Relaxed point defects in Y2ZnSe (Cmcm)

Each is one defect in a periodic cell, named by the atoms that it adds and removes. Nearby atoms may have rearranged, and its site needn't be the most stable one. Unless it was free, the lattice is the bulk crystal's, which may come from another functional.

One Se vacancy (Se17Y36Zn18), relaxed in r2SCAN:
71
Lattice="12.1691 0 0 0 0 -12.43 -6.0845 11.3487 0" pbc="T T T"
Y 4.048 1.546 -11.394
Y 8.121 1.546 -11.394
Y 0 1.638 -11.394
Se 4.041 4.393 -11.394
Se 8.128 4.393 -11.394
Y 0 7.292 -11.394
Y 4.049 7.286 -11.394
Y 8.121 7.286 -11.394
Zn -4.076 10.496 -11.394
Zn 0 10.454 -11.394
Zn 4.076 10.496 -11.394
Zn 2.011 0.861 -9.33
Zn 6.085 0.866 -9.332
Zn 10.158 0.861 -9.33
Y -1.999 4.054 -9.342
Y 1.999 4.054 -9.342
Y 6.085 4.074 -9.34
Se -2.014 6.944 -9.336
Se 2.014 6.944 -9.336
Se 6.085 6.955 -9.327
Y -2.04 9.81 -9.322
Y 2.04 9.81 -9.322
Y 6.085 9.807 -9.317
Y 0 1.548 -7.253
Y 4.053 1.538 -7.256
Y 8.116 1.538 -7.256
Se 4.046 4.387 -7.266
Se 8.123 4.387 -7.266
Y 0 7.288 -7.257
Y 4.049 7.27 -7.257
Y 8.12 7.27 -7.257
Zn 0 10.482 -7.256
Se 0 4.393 -7.249
Zn -4.062 10.479 -7.247
Zn 4.062 10.479 -7.247
Zn 2.025 0.871 -5.179
Zn 6.085 0.873 -5.179
Zn 10.144 0.871 -5.179
Y -2.019 4.075 -5.179
Y 2.019 4.075 -5.179
Y 6.085 4.077 -5.179
Se 6.085 6.949 -5.179
Se -2.025 6.958 -5.179
Se 2.025 6.958 -5.179
Y -2.032 9.811 -5.179
Y 2.032 9.811 -5.179
Y 6.085 9.796 -5.179
Y 0 1.548 -3.106
Y 4.053 1.538 -3.103
Y 8.116 1.538 -3.103
Se 0 4.393 -3.109
Se 4.046 4.387 -3.092
Se 8.123 4.387 -3.092
Y 0 7.288 -3.101
Y 4.049 7.27 -3.101
Y 8.12 7.27 -3.101
Zn -4.062 10.479 -3.112
Zn 0 10.482 -3.103
Zn 4.062 10.479 -3.112
Zn 2.011 0.861 -1.029
Zn 6.085 0.866 -1.026
Zn 10.158 0.861 -1.029
Y -1.999 4.054 -1.016
Y 1.999 4.054 -1.016
Y 6.085 4.074 -1.018
Se -2.014 6.944 -1.022
Se 2.014 6.944 -1.022
Se 6.085 6.955 -1.032
Y -2.04 9.81 -1.036
Y 2.04 9.81 -1.036
Y 6.085 9.807 -1.041
